Relaxed structures from a DFT study of these cases:
- an O vacancy near the interface of amorphous Al2O3 on amorphous In3GaZn2O8
- an O vacancy with added N near the interface of amorphous Al2O3 on amorphous In3GaZn2O8

They can include metastable forms and reference structures, such as a clean host or a free molecule. Learned potentials proposed many of the starting structures, and made any amorphous part.

A periodic cell (Al52Ga10In30NO157Zn20, net moment 1 μB), relaxed in HSE06:
270
Lattice="11 0 0 0 11 0 0 0 26.1985" pbc="T T T"
O 7.557 9.477 0.221
O 0.332 10.068 0.198
In 8.277 3.519 0.374
N 5.511 7.103 0.555
In 2.561 3.716 0.659
Zn 6.936 0.235 0.791
Zn 3.614 0.328 0.761
O 9.235 5.177 1.017
Ga 5.702 5.223 1.065
In 3.45 7.454 1.09
O 1.311 7.699 1.123
In 9.385 9.084 1.079
O 5.99 3.216 1.161
In 0.104 5.993 1.419
O 3.823 5.152 1.469
Zn 0.048 2.386 1.618
O 9.176 2.247 1.705
O 3.261 9.675 1.752
O 3.294 2.012 1.923
Zn 1.329 9.716 1.948
O 1.022 3.954 2.274
O 5.867 0.132 2.414
O 9.461 7.482 2.398
O 0.859 0.776 2.58
O 8.857 10.488 2.578
Zn 8.453 5.725 2.715
In 5.348 2.119 2.781
O 6.515 5.686 2.768
O 3.899 7.256 3.159
Zn 4.098 5.154 3.439
Ga 10.32 0.068 3.516
Ga 2.346 1.515 3.481
Zn 8.867 2.703 3.537
O 0.566 6.483 3.605
O 0.249 9.424 3.634
In 4.243 9.419 3.587
O 7.155 1.953 3.953
O 9.428 4.488 4.018
Ga 10.2 7.717 4.108
In 7.251 10.692 4.149
O 4.726 3.49 4.199
O 6.128 8.925 4.185
O 3.527 0.329 4.294
In 0.639 4.415 4.313
Zn 2.305 7.085 4.301
O 10.03 1.472 4.613
In 6.423 6.897 4.588
O 1.77 2.559 4.888
O 2.652 5.253 4.852
O 8.535 7.134 4.997
O 2.93 8.682 5.24
Zn 1.174 9.473 5.391
In 6.309 2.874 5.623
O 8.822 10.164 5.585
O 6.852 4.987 5.688
O 10.832 8.082 5.889
Zn 4.33 0.493 6.048
O 6.35 0.481 5.995
In 8.953 4.974 6.053
In 3.118 3.859 6.219
O 0.096 4.844 6.284
O 5.166 6.935 6.273
In 9.148 1.039 6.484
Zn 1.159 1.578 6.53
O 4.518 2.374 6.62
O 8.11 2.938 6.754
In 8.876 8.397 6.827
O 1.158 10.644 6.875
Zn 0.366 6.561 7.066
In 3.881 8.242 7.124
Zn 5.853 5.461 7.315
O 10.593 2.02 7.497
O 9.34 6.409 7.639
O 4.319 10.272 7.602
O 2.122 2.812 7.757
O 1.776 7.748 7.868
O 7.179 8.734 7.966
In 6.442 10.748 8.002
O 4.165 4.699 8.081
Ga 0.928 9.457 8.228
O 8.361 0.547 8.401
In 4.004 2.522 8.704
O 10.179 9.135 8.794
O 5.957 1.704 8.933
In 7.778 2.767 8.85
O 6.817 4.811 8.923
In 0.363 2.995 9.108
Zn 8.63 5.584 9.247
O 4.373 8.008 9.217
O 9.432 3.831 9.715
Zn 2.252 7.503 9.818
O 1.83 9.632 9.836
In 3.966 10.08 9.849
In 6.551 8.13 9.858
O 3.29 1.037 9.972
In 4.796 5.209 10.042
In 9.269 0.086 10.189
O 6.075 10.155 10.174
O 10.887 1.296 10.34
Ga 10.13 8.055 10.342
O 1.784 3.769 10.395
O 8.486 7.19 10.407
O 0.503 6.914 10.64
Zn 1.542 0.434 10.659
O 4.591 3.26 10.712
Zn 5.948 1.649 10.927
O 7.967 1.678 10.889
O 3.186 6.317 11.051
O 5.985 6.508 11.132
O 9.822 9.515 11.521
Ga 2.96 2.824 11.569
In 9.205 2.976 11.88
In 1.389 5.335 11.851
O 3.717 9.531 12.011
Zn 7.838 6.416 12.156
O 2.101 1.351 12.302
In 4.464 7.48 12.286
O 10.826 4.005 12.443
O 7.949 4.555 12.631
O 5.349 1.219 12.692
O 6.207 8.539 12.73
O 2.886 4.145 12.847
Zn 5.512 10.33 12.792
O 10.025 1.419 13.308
Ga 9.907 8.975 13.305
O 8.68 7.593 13.511
Ga 0.845 1.46 13.597
O 0.611 8.399 13.744
In 2.456 9.45 13.654
O 0.863 5.688 14.006
O 3.396 7.531 14.005
Ga 5.906 2.035 14.21
Al 10.949 4.228 14.168
O 5.675 3.88 14.257
Al 7.511 4.214 14.302
Zn 3.844 4.473 14.38
O 7.71 2.418 14.465
In 7.115 8.521 14.598
O 1.355 10.97 14.557
O 0.941 2.896 14.74
O 6.356 10.47 14.682
O 9.417 9.946 14.824
Al 0.736 7.102 14.951
O 9.448 4.489 15.076
In 9.151 1.091 15.211
O 7.276 5.696 15.374
O 3.058 9.387 15.722
Al 3.63 7.638 15.849
O 5.255 1.58 15.935
O 4.046 5.778 15.908
O 10.196 7.267 15.865
O 5.616 7.687 15.948
Al 8.965 5.979 15.966
O 1.914 6.886 16.213
Al 6.156 0.075 16.299
O 3.014 3.538 16.279
Al 9.759 8.975 16.304
Al 1.822 10.539 16.258
Al 5.76 5.865 16.402
Al 1.224 2.656 16.501
O 8.071 8.485 16.62
O 10.388 2.079 16.683
Al 2.376 5.203 16.695
O 7.837 0.42 16.79
O 2.053 1.157 16.876
O 0.284 9.738 16.926
Al 4.545 2.883 16.952
O 0.652 4.332 17.033
O 5.732 4.197 17.232
Al 9.779 3.606 17.375
O 5.496 9.861 17.395
Al 6.529 8.288 17.488
O 8.893 5.191 17.554
O 8.043 2.917 17.82
O 3.842 7.769 17.86
O 6.614 6.427 17.968
Al 7.263 4.484 18.115
O 2.585 10.282 18.21
Al 7.918 1.262 18.336
Al 4.076 9.423 18.329
O 4.199 2.055 18.447
O 2.54 5.323 18.446
Al 2.539 1.157 18.702
Al 0.827 9.647 18.662
O 1.427 2.598 18.799
Al 2.69 6.985 18.94
Al 1.096 4.397 19.073
O 6.465 0.655 19.154
O 10.203 3.524 19.172
O 1.316 8.03 19.153
O 6.801 8.572 19.242
O 10.144 9.125 19.263
O 9.329 0.921 19.354
O 0.037 5.786 19.445
Al 10.886 1.882 19.53
O 0.78 0.23 19.556
Al 7.2 6.845 19.691
O 7.483 4.786 19.87
Al 9.426 5.076 19.934
Al 10.654 7.472 19.901
Al 5.066 1.596 19.957
O 8.914 6.845 20.019
O 4.51 9.413 20.125
Al 9.476 10.392 20.248
Al 6.364 10.042 20.27
O 3.337 0.931 20.392
O 3.414 6.817 20.536
O 1.84 4.346 20.899
O 5.914 6.445 20.874
O 5.876 2.9 20.964
O 7.96 10.256 21.042
O 0.441 1.929 21.266
Al 6.126 4.694 21.322
Al 4.803 7.826 21.266
O 5.557 0.426 21.368
Al 0.948 0.214 21.458
Al 3.787 10.546 21.463
O 9.822 4.667 21.614
Al 2.927 5.543 21.646
O 0.137 7.462 21.612
O 2.083 9.852 21.556
O 10.402 10.436 21.724
O 6.14 8.853 21.936
Al 1.363 3.127 22.078
Al 6.49 1.741 22.286
O 4.352 4.658 22.267
Al 1.68 8.179 22.392
Al 0.092 5.78 22.501
O 3.617 8.246 22.589
Al 7.53 9.624 22.628
O 8.144 2.344 22.681
O 7.159 4.902 22.826
O 1.855 6.33 22.8
O 2.747 2.442 23.003
Al 8.809 4.148 22.976
O 0.62 4.068 23.321
O 3.966 10.946 23.273
O 1.004 0.439 23.422
O 8.94 8.93 23.443
Al 10.415 10.019 23.415
O 7.026 0.134 23.538
Al 4.12 3.425 23.525
O 5.553 2.393 23.675
O 9.791 5.906 23.736
O 0.696 8.824 23.844
Al 2.634 0.88 23.871
Al 8.517 1.52 24.235
Al 4.107 7.967 24.236
Al 6.526 5.754 24.267
O 4.986 6.491 24.296
Al 5.404 10.868 24.321
Al 9.229 7.405 24.379
O 9.812 0.34 24.541
O 9.337 3.377 24.588
O 7.544 7.118 24.796
O 5.383 9.156 24.764
Al 0.07 3.827 24.954
Al 0.517 0.596 25.342
O 3.992 3.401 25.302
O 2.763 8.123 25.333
O 2.336 0.617 25.543
O 6.58 4.522 25.527
O 7.452 1.794 25.641
Al 5.694 2.629 25.58
Al 0.973 8.425 25.613
Al 6.544 8.24 25.746
O 5.178 0.792 25.821
O 10.219 7.793 25.774
O 0.434 2.31 25.852
O 1.007 4.914 25.975

A periodic cell (Al52Ga10In30NO157Zn20, charge -1), relaxed in HSE06:
270
Lattice="11 0 0 0 11 0 0 0 26.1985" pbc="T T T"
N 5.255 7.048 0.122
O 0.295 10.063 0.225
O 7.513 9.447 0.295
In 8.213 3.548 0.358
In 2.537 3.723 0.653
Zn 6.866 0.223 0.762
Zn 3.591 0.34 0.752
Ga 5.616 5.357 0.93
O 9.193 5.196 0.998
O 5.998 3.286 1.115
In 3.448 7.478 1.093
In 9.37 9.1 1.088
O 1.295 7.712 1.154
In 0.068 6.014 1.411
O 3.784 5.139 1.497
Zn 0.018 2.397 1.619
O 9.146 2.283 1.689
O 3.242 9.7 1.763
O 3.29 2.026 1.921
Zn 1.312 9.713 1.955
O 0.99 3.962 2.281
O 5.84 0.17 2.421
O 9.447 7.49 2.406
O 0.847 0.796 2.586
O 8.855 10.505 2.597
In 5.367 2.181 2.73
Zn 8.398 5.744 2.682
O 6.46 5.771 2.683
O 3.918 7.281 3.166
Zn 4.121 5.159 3.425
Ga 10.317 0.088 3.526
Ga 2.34 1.532 3.478
Zn 8.864 2.735 3.52
O 0.559 6.503 3.618
O 0.238 9.439 3.648
In 4.23 9.448 3.586
O 7.153 1.982 3.938
O 9.402 4.527 4.001
Ga 10.188 7.73 4.11
In 7.243 10.728 4.132
O 4.725 3.489 4.196
O 6.115 8.967 4.196
O 3.475 0.324 4.32
In 0.629 4.436 4.307
Zn 2.311 7.093 4.284
In 6.389 6.926 4.546
O 10.024 1.504 4.611
O 2.658 5.264 4.843
O 1.764 2.577 4.89
O 8.508 7.162 4.996
O 2.921 8.684 5.247
Zn 1.172 9.484 5.395
In 6.299 2.88 5.615
O 8.808 10.195 5.585
O 6.829 5.002 5.654
O 10.81 8.106 5.897
Zn 4.318 0.512 6.046
O 6.341 0.514 5.99
In 8.929 5.01 6.031
In 3.112 3.87 6.21
O 0.075 4.866 6.274
O 5.182 6.969 6.273
In 9.14 1.07 6.476
Zn 1.153 1.594 6.528
O 4.509 2.39 6.625
O 8.101 2.966 6.749
In 8.85 8.419 6.809
O 1.155 10.659 6.879
Zn 0.349 6.582 7.06
In 3.88 8.26 7.121
Zn 5.852 5.478 7.296
O 10.591 2.029 7.506
O 9.322 6.433 7.63
O 4.317 10.291 7.603
O 2.116 2.831 7.756
O 1.763 7.766 7.871
O 7.178 8.765 7.979
In 6.435 10.774 7.999
O 4.165 4.719 8.074
Ga 0.924 9.476 8.234
O 8.357 0.569 8.391
In 3.998 2.541 8.707
In 7.782 2.783 8.848
O 10.176 9.172 8.816
O 5.957 1.725 8.932
O 6.819 4.828 8.908
In 0.367 3.01 9.114
Zn 8.63 5.599 9.241
O 4.37 8.028 9.214
O 9.437 3.848 9.708
Zn 2.255 7.519 9.816
O 1.83 9.649 9.842
In 6.552 8.153 9.868
In 3.964 10.094 9.856
O 3.289 1.05 9.971
In 4.803 5.221 10.034
In 9.286 0.086 10.164
O 6.072 10.178 10.179
O 10.891 1.31 10.343
O 1.806 3.778 10.392
O 8.489 7.205 10.403
Ga 10.134 8.07 10.353
O 0.505 6.922 10.63
Zn 1.546 0.452 10.675
O 4.599 3.273 10.71
Zn 5.96 1.654 10.926
O 7.981 1.678 10.882
O 3.192 6.331 11.044
O 5.99 6.518 11.124
O 9.832 9.529 11.529
Ga 2.974 2.84 11.583
In 1.404 5.347 11.845
In 9.218 2.965 11.886
O 3.724 9.534 12.018
Zn 7.851 6.42 12.151
O 2.113 1.367 12.313
In 4.473 7.48 12.294
O 10.853 3.987 12.421
O 7.948 4.552 12.601
O 5.353 1.228 12.688
O 6.219 8.542 12.721
Zn 5.526 10.337 12.791
O 2.909 4.165 12.854
O 10.054 1.429 13.328
Ga 9.923 8.982 13.311
O 8.691 7.6 13.499
Ga 0.874 1.463 13.629
O 0.63 8.404 13.741
In 2.476 9.449 13.675
O 0.859 5.703 13.967
O 3.416 7.519 14.016
Al 10.969 4.229 14.144
Ga 5.911 2.047 14.207
O 5.683 3.889 14.245
Al 7.527 4.219 14.282
O 7.721 2.419 14.441
Zn 3.845 4.479 14.412
In 7.123 8.516 14.597
O 1.385 10.973 14.581
O 0.976 2.921 14.748
O 6.379 10.474 14.663
O 9.442 9.949 14.83
Al 0.755 7.098 14.944
O 9.454 4.503 15.006
In 9.162 1.1 15.22
O 7.288 5.694 15.358
O 3.077 9.376 15.728
O 10.21 7.258 15.847
O 5.265 1.578 15.929
O 4.064 5.775 15.943
Al 8.983 5.965 15.939
Al 3.646 7.628 15.874
O 5.633 7.67 15.946
O 1.929 6.874 16.202
Al 6.174 0.072 16.286
O 3.033 3.551 16.318
Al 9.778 8.964 16.304
Al 1.848 10.533 16.296
Al 5.785 5.851 16.411
Al 1.253 2.673 16.517
O 8.085 8.477 16.607
O 10.414 2.094 16.674
O 7.852 0.416 16.78
Al 2.403 5.224 16.764
O 2.064 1.166 16.887
O 0.302 9.708 16.939
Al 4.558 2.864 16.976
O 0.684 4.341 17.07
O 5.757 4.175 17.231
O 5.515 9.846 17.349
Al 9.797 3.588 17.412
O 8.912 5.165 17.513
Al 6.542 8.282 17.484
O 8.067 2.889 17.807
O 3.874 7.764 17.894
O 6.645 6.403 17.968
Al 7.295 4.462 18.106
O 2.584 10.266 18.173
Al 7.916 1.24 18.343
Al 4.104 9.442 18.323
O 4.205 2.022 18.46
O 2.568 5.355 18.518
Al 2.537 1.144 18.733
Al 0.862 9.606 18.679
O 1.434 2.597 18.82
O 6.47 0.639 19.146
Al 1.111 4.398 19.103
Al 2.811 6.999 19.087
O 10.203 3.502 19.194
O 1.381 8.005 19.216
O 6.832 8.562 19.221
O 9.338 0.879 19.34
O 10.18 9.087 19.277
O 0.026 5.768 19.445
O 0.803 0.22 19.536
Al 10.887 1.859 19.529
Al 7.209 6.857 19.694
O 7.544 4.714 19.855
Al 10.687 7.445 19.936
Al 5.067 1.535 19.973
Al 9.433 5.056 19.973
O 4.524 9.569 20.037
O 8.921 6.827 20.053
Al 9.451 10.346 20.24
Al 6.316 9.975 20.284
O 3.319 0.936 20.432
O 3.492 6.786 20.708
O 5.914 2.855 20.946
O 1.794 4.325 20.929
O 5.983 6.349 20.873
O 7.939 10.216 21.038
O 0.406 1.895 21.271
Al 6.209 4.617 21.283
Al 0.935 0.185 21.432
O 5.582 0.407 21.393
O 2.051 9.831 21.541
Al 3.774 10.467 21.453
O 9.848 4.643 21.643
O 0.178 7.42 21.641
Al 2.912 5.467 21.705
O 10.383 10.415 21.71
Al 4.928 7.49 21.815
O 6.144 8.814 21.929
Al 1.316 3.091 22.094
Al 6.509 1.71 22.27
O 4.318 4.527 22.252
Al 0.109 5.766 22.544
Al 1.722 8.165 22.453
Al 7.522 9.606 22.637
O 8.157 2.316 22.692
O 3.566 8.362 22.723
O 7.202 4.857 22.798
O 1.874 6.288 22.868
O 2.679 2.378 23.016
Al 8.826 4.11 22.992
O 3.954 10.959 23.258
O 0.945 0.389 23.433
O 0.605 4.036 23.351
Al 10.416 10.019 23.41
Al 4.085 3.317 23.496
O 5.152 6.684 23.494
O 8.936 8.921 23.454
O 7.052 0.126 23.555
O 5.534 2.315 23.665
O 9.8 5.903 23.765
Al 2.584 0.808 23.858
O 0.663 8.803 23.864
Al 8.471 1.465 24.242
Al 6.508 5.802 24.161
Al 5.387 10.909 24.297
Al 9.221 7.4 24.397
Al 4.169 7.923 24.369
O 9.784 0.319 24.569
O 9.319 3.373 24.617
O 7.531 7.117 24.81
O 5.413 9.207 24.754
Al 0.045 3.817 24.978
O 3.957 3.391 25.276
O 2.719 8.094 25.334
Al 0.483 0.582 25.358
O 6.478 4.537 25.4
O 2.302 0.571 25.539
O 7.421 1.8 25.642
Al 5.674 2.66 25.553
Al 0.955 8.414 25.623
O 5.154 0.809 25.826
O 10.202 7.778 25.806
Al 6.498 8.228 25.779
O 0.436 2.3 25.867
O 0.976 4.915 25.99

A periodic cell (Al52Ga10In30NO157Zn20, charge +4, net moment 1 μB), relaxed in HSE06:
270
Lattice="11 0 0 0 11 0 0 0 26.1985" pbc="T T T"
O 7.744 9.681 0.144
O 0.333 10.086 0.144
In 8.113 3.633 0.47
Zn 3.638 0.288 0.749
In 2.354 3.636 0.705
O 5.84 3.113 0.856
In 9.504 9.16 1.03
Zn 7.597 0.452 1.139
N 5.971 7.484 1.111
O 1.209 7.813 1.148
O 3.726 5.291 1.192
In 3.273 7.482 1.151
In 10.846 6.17 1.31
Zn 10.879 2.202 1.617
O 9.057 5.061 1.586
O 8.963 2.147 1.677
O 6.359 6.54 1.776
O 3.278 9.664 1.767
O 3.33 1.992 1.91
Zn 1.334 9.807 1.954
O 1.021 3.604 2.314
O 9.555 7.587 2.335
O 6.044 0.171 2.361
O 0.816 0.702 2.611
O 8.897 10.526 2.577
In 5.416 2.117 2.653
O 3.871 7.257 3.092
Zn 4.239 5.301 3.273
Zn 8.653 5.814 3.318
Ga 2.318 1.521 3.445
O 0.583 6.415 3.537
Zn 8.916 2.678 3.568
In 4.221 9.397 3.629
O 5.272 3.831 3.736
O 0.316 9.415 3.691
Ga 10.296 10.979 3.689
O 7.195 1.96 4.011
Ga 10.341 7.776 4.047
In 0.782 4.383 4.226
In 7.222 10.707 4.175
O 3.556 0.347 4.261
Zn 2.339 6.985 4.349
O 6.081 8.952 4.342
O 9.59 4.329 4.36
O 10.079 1.471 4.676
O 2.82 5.136 4.662
O 8.621 7.193 4.767
O 1.794 2.534 4.891
O 2.897 8.645 5.217
In 6.628 7.279 5.434
In 6.297 3.18 5.469
Zn 1.216 9.509 5.473
O 8.937 10.161 5.503
O 6.994 5.178 5.851
O 10.937 8.004 5.863
O 6.389 0.426 6.011
Zn 4.402 0.648 5.994
Zn 1.015 1.625 6.449
O 4.499 2.592 6.436
In 2.83 4.017 6.416
In 9.428 4.395 6.445
O 0.735 4.834 6.364
O 4.901 6.802 6.416
In 9.073 1.05 6.489
O 7.925 2.868 6.807
In 9.141 8.406 6.845
O 0.888 10.714 6.904
Zn 0.516 6.562 7.105
In 3.78 8.302 7.149
O 10.429 2.539 7.239
Zn 5.743 5.309 7.372
O 7.167 8.415 7.514
O 9.546 6.168 7.588
O 4.296 10.315 7.558
O 2.087 2.57 7.82
O 1.778 7.86 7.898
In 6.466 10.676 7.926
O 4.047 4.627 8.172
Ga 0.909 9.563 8.317
O 8.399 0.46 8.376
In 4.01 2.437 8.642
O 10.169 9.011 8.723
O 5.919 1.612 8.937
In 7.665 2.739 8.908
O 6.755 4.809 9.003
In 0.336 2.929 9.118
Zn 8.657 5.499 9.21
O 4.393 7.994 9.201
In 6.544 7.928 9.55
O 9.375 3.731 9.721
Zn 2.182 7.517 9.837
In 4.082 10.038 9.834
O 10.966 1.033 9.938
O 1.888 9.603 9.881
O 6.26 9.95 9.933
O 3.428 0.964 10.031
In 4.732 5.177 10.104
In 9.187 0.092 10.258
O 8.441 7.142 10.276
Ga 10.084 8.014 10.322
O 1.735 3.749 10.393
Zn 1.623 0.426 10.636
O 0.446 6.875 10.621
O 4.554 3.229 10.712
O 7.893 1.65 10.911
Zn 5.831 1.663 10.955
O 3.129 6.322 11.024
O 5.946 6.56 11.136
O 9.801 9.492 11.467
Ga 2.925 2.849 11.586
In 1.315 5.309 11.836
In 9.06 2.964 11.989
Zn 7.79 6.4 12.06
O 3.832 9.555 12.068
O 2.038 1.373 12.261
In 4.412 7.437 12.261
O 10.762 3.932 12.426
O 7.869 4.588 12.608
O 5.304 1.248 12.744
O 2.878 4.191 12.829
O 6.138 8.61 12.824
Zn 5.371 10.393 13.019
O 9.982 1.324 13.241
O 8.523 7.698 13.348
Ga 9.866 9.008 13.272
Ga 0.798 1.439 13.577
O 0.559 8.388 13.691
In 2.412 9.418 13.656
O 0.79 5.688 13.942
O 3.383 7.525 13.982
Al 10.906 4.215 14.147
Ga 5.885 2.114 14.233
O 5.662 3.941 14.281
Al 7.5 4.271 14.307
O 7.714 2.446 14.367
Zn 3.803 4.486 14.4
O 1.338 10.958 14.53
O 0.9 2.88 14.704
In 7.153 8.516 14.713
O 6.301 10.434 14.717
O 9.35 9.918 14.813
Al 0.685 7.09 14.91
O 9.391 4.501 15.014
In 9.116 1.094 15.194
O 7.27 5.75 15.378
O 3.045 9.379 15.693
O 10.128 7.271 15.791
O 5.241 1.601 15.93
O 4.023 5.791 15.919
Al 3.603 7.63 15.86
Al 8.958 5.946 15.99
O 5.601 7.696 15.965
O 1.869 6.872 16.163
Al 1.818 10.538 16.249
Al 6.107 0.091 16.336
O 2.991 3.544 16.25
Al 9.747 8.976 16.314
Al 5.741 5.871 16.414
Al 1.198 2.65 16.468
O 10.358 2.071 16.644
Al 2.334 5.199 16.694
O 8.062 8.512 16.675
O 7.802 0.432 16.759
O 2.039 1.16 16.851
O 0.277 9.726 16.896
Al 4.516 2.899 16.957
O 0.619 4.316 17.006
O 5.721 4.2 17.227
Al 9.771 3.572 17.409
O 5.473 9.856 17.42
Al 6.508 8.282 17.522
O 8.892 5.165 17.56
O 8.032 2.905 17.816
O 3.807 7.756 17.85
O 6.611 6.423 17.976
Al 7.25 4.47 18.117
O 2.571 10.273 18.178
Al 7.917 1.251 18.325
Al 4.049 9.404 18.339
O 4.181 2.055 18.446
O 2.515 5.308 18.442
Al 0.811 9.622 18.633
Al 2.522 1.151 18.68
O 1.41 2.584 18.797
Al 2.668 6.967 18.943
O 6.456 0.657 19.137
Al 1.092 4.373 19.098
O 1.296 8.012 19.138
O 10.193 3.498 19.191
O 10.127 9.098 19.231
O 9.332 0.9 19.332
O 6.795 8.563 19.264
O 0.785 0.202 19.533
Al 10.885 1.86 19.548
O 0.031 5.76 19.458
Al 7.199 6.836 19.697
O 7.471 4.759 19.874
Al 9.42 5.052 19.945
Al 10.646 7.453 19.899
Al 5.056 1.599 19.952
O 8.908 6.819 20.04
O 4.51 9.381 20.134
Al 6.365 10.053 20.241
Al 9.482 10.371 20.224
O 3.304 0.914 20.383
O 3.377 6.824 20.545
O 1.838 4.318 20.925
O 5.897 6.428 20.862
O 5.856 2.877 21.007
O 7.959 10.256 21.019
O 5.538 0.408 21.341
O 0.465 1.883 21.274
Al 6.133 4.677 21.29
Al 4.803 7.806 21.265
Al 1 0.161 21.399
Al 3.796 10.538 21.42
O 9.827 4.629 21.623
O 0.14 7.428 21.616
O 2.126 9.771 21.555
Al 2.913 5.538 21.651
O 10.44 10.407 21.683
O 6.14 8.815 21.989
Al 1.365 3.088 22.101
Al 6.493 1.676 22.312
O 4.362 4.698 22.293
Al 1.694 8.118 22.39
Al 0.079 5.746 22.489
Al 7.557 9.614 22.595
O 8.13 2.354 22.725
O 3.669 8.049 22.68
O 7.165 4.959 22.788
O 1.83 6.277 22.832
O 2.773 2.396 23.012
Al 8.795 4.165 22.983
O 3.96 10.821 23.236
O 1.04 0.38 23.41
O 0.608 4.019 23.358
O 8.99 8.966 23.421
Al 10.475 10.053 23.381
O 6.952 0.069 23.5
Al 4.127 3.416 23.477
O 5.546 2.388 23.695
O 9.742 5.891 23.721
O 0.715 8.794 23.847
Al 2.678 0.812 23.851
Al 6.626 5.857 24.204
Al 8.618 1.614 24.273
Al 9.265 7.442 24.312
Al 4.111 7.782 24.323
Al 5.382 10.64 24.265
O 9.862 0.39 24.51
O 9.295 3.413 24.657
O 4.974 6.282 24.706
O 7.549 7.246 24.785
O 5.358 8.978 24.874
Al 0.019 3.825 24.971
Al 0.552 0.616 25.293
O 3.924 3.564 25.265
O 2.765 8.01 25.396
O 2.35 0.644 25.536
Al 5.773 2.195 25.491
O 6.755 4.68 25.472
O 7.513 1.739 25.644
Al 0.964 8.426 25.598
O 5.081 0.61 25.689
O 10.231 7.706 25.762
Al 6.717 8.419 25.82
O 0.451 2.321 25.882
O 0.795 4.94 26.085
Ga 5.037 4.797 26.192
